Relaxed surfaces of Cu7Ag3 (P4/mmm)

Miller indices refer to the conventional cell with roughly a = 2.8 Å, c = 17.5 Å. A slab's termination, or an adsorbate's site, needn't be the most stable one. Unless it was free, the lattice is the bulk crystal's, which may come from another functional.

A (001) slab (3 Ag and 7 Cu atoms), relaxed in r2SCAN with the first 4 atoms held:
10
Lattice="2.8464 0 0 0 2.8464 0 0 0 28.5978" pbc="T T F"
Cu 1.423 1.423 11.825
Cu 0 0 13.242
Cu 1.423 1.423 14.658
Cu 0 0 16.076
Ag 0 0 7.224
Cu 1.423 1.423 8.978
Cu 0 0 10.414
Cu 1.423 1.423 17.492
Ag 0 0 19.288
Ag 1.423 1.423 21.359
